Relaxed crystal structures

HfTa2Sn (P42/mmc), relaxed in r2SCAN:
{"group": "P4_2/mmc", "cell": {"a": 5.372, "c": 5.38}, "sites": [["Hf", "2e", 0, 0, 0.25], ["Ta", "4k", 0.251, 0.5, 0.5], ["Sn", "2c", 0, 0.5, 0]]}

PaHf (P4/mmm), relaxed in r2SCAN:
{"group": "P4/mmm", "cell": {"a": 3.111, "c": 4.932}, "sites": [["Hf", "1a", 0, 0, 0], ["Pa", "1d", 0.5, 0.5, 0.5]]}

Hf3Te (Pm-3n), relaxed in r2SCAN:
{"group": "Pm-3n", "cell": {"a": 5.548}, "sites": [["Hf", "6c", 0.25, 0, 0.5], ["Te", "2a", 0, 0, 0]]}

HfBi (P213), relaxed in r2SCAN:
{"group": "P2_13", "cell": {"a": 5.758}, "sites": [["Hf", "4a", 0.1433, 0.1433, 0.1433], ["Bi", "4a", 0.8439, 0.8439, 0.8439]]}

Hf3TaPbBi3 (R3), relaxed in r2SCAN:
{"group": "R3", "cell": {"a": 8.11, "c": 9.754}, "sites": [["Ta", "3a", 0, 0, 0.1433], ["Hf", "9b", 0.3589, 0.4265, 0.2955], ["Pb", "3a", 0, 0, 0.8522], ["Bi", "9b", 0.9594, 0.2287, 0.3922]]}

HfBi (Pnma), relaxed in r2SCAN:
{"group": "Pnma", "cell": {"a": 6.993, "b": 4.028, "c": 7.356}, "sites": [["Hf", "4c", 0.0048, 0.25, 0.1922], ["Bi", "4c", 0.1996, 0.25, 0.5771]]}

HfBi (P4/nmm), relaxed in r2SCAN:
{"group": "P4/nmm", "origin": 2, "cell": {"a": 3.791, "c": 7.626}, "sites": [["Hf", "2c", 0.25, 0.25, 0.1124], ["Bi", "2c", 0.25, 0.25, 0.7059]]}
